Relaxed crystal structures

Gd3BiO3 (C2/m), relaxed in r2SCAN+rVV10:
{"group": "C2/m", "cell": {"a": 13.245, "b": 3.95, "c": 11.825, "beta": 118.7}, "sites": [["Gd", "4i", 0.1208, 0, 0.4404], ["Gd", "4i", 0.1296, 0, 0.9022], ["Gd", "4i", 0.3484, 0, 0.796], ["Bi", "4i", 0.3791, 0, 0.3194], ["O", "4i", 0.0624, 0, 0.1966], ["O", "4i", 0.3109, 0, 0.591], ["O", "4i", 0.3404, 0, 0.9884]]}

La2EuO3 (P-3m1), relaxed in r2SCAN+rVV10:
{"group": "P-3m1", "cell": {"a": 3.602, "c": 8.813}, "sites": [["La", "2d", "1/3", "2/3", 0.3341], ["Eu", "1a", 0, 0, 0], ["O", "1b", 0, 0, 0.5], ["O", "2d", "1/3", "2/3", 0.8401]]}

EuO (Fm-3m), relaxed in r2SCAN+rVV10:
{"group": "Fm-3m", "cell": {"a": 5.021}, "sites": [["Eu", "4a", 0, 0, 0], ["O", "4b", 0.5, 0.5, 0.5]]}

Gd2Sb (I4/mmm), relaxed in r2SCAN+rVV10:
{"group": "I4/mmm", "cell": {"a": 4.499, "c": 17.057}, "sites": [["Gd", "4c", 0, 0.5, 0], ["Gd", "4e", 0, 0, 0.1783], ["Sb", "4e", 0, 0, 0.3629]]}

GdSb (Fm-3m), relaxed in r2SCAN+rVV10:
{"group": "Fm-3m", "cell": {"a": 6.236}, "sites": [["Gd", "4a", 0, 0, 0], ["Sb", "4b", 0.5, 0.5, 0.5]]}
